Relaxed crystal structures

ZrICl (R3m), relaxed in HSE06+D3:
{"group": "R3m", "cell": {"a": 3.548, "c": 20.083}, "sites": [["Zr", "3a", 0, 0, 0], ["Cl", "3a", 0, 0, 0.252], ["I", "3a", 0, 0, 0.4321]]}

ZrICl (P21/m), relaxed in HSE06+D3:
{"group": "P2_1/m", "cell": {"a": 6.493, "b": 3.497, "c": 7.079, "beta": 108.57}, "sites": [["Zr", "2e", 0.1847, 0.25, -0.0073], ["Cl", "2e", 1.0163, 0.25, 0.2785], ["I", "2e", 0.4871, 0.25, 0.7449]]}

ZrCl2 (P-6m2), relaxed in HSE06+D3:
{"group": "P-6m2", "cell": {"a": 3.341, "c": 6.77}, "sites": [["Zr", "1a", 0, 0, 0], ["Cl", "2h", "1/3", "2/3", 0.2518]]}

ZrCl4 (P2/c), relaxed in HSE06+D3:
{"group": "P2/c", "cell": {"a": 6.278, "b": 7.323, "c": 6.18, "beta": 109.02}, "sites": [["Zr", "2e", 0, 0.1671, 0.25], ["Cl", "4g", 0.2301, 0.1088, 0.9967], ["Cl", "4g", 0.2581, 0.367, 0.4846]]}
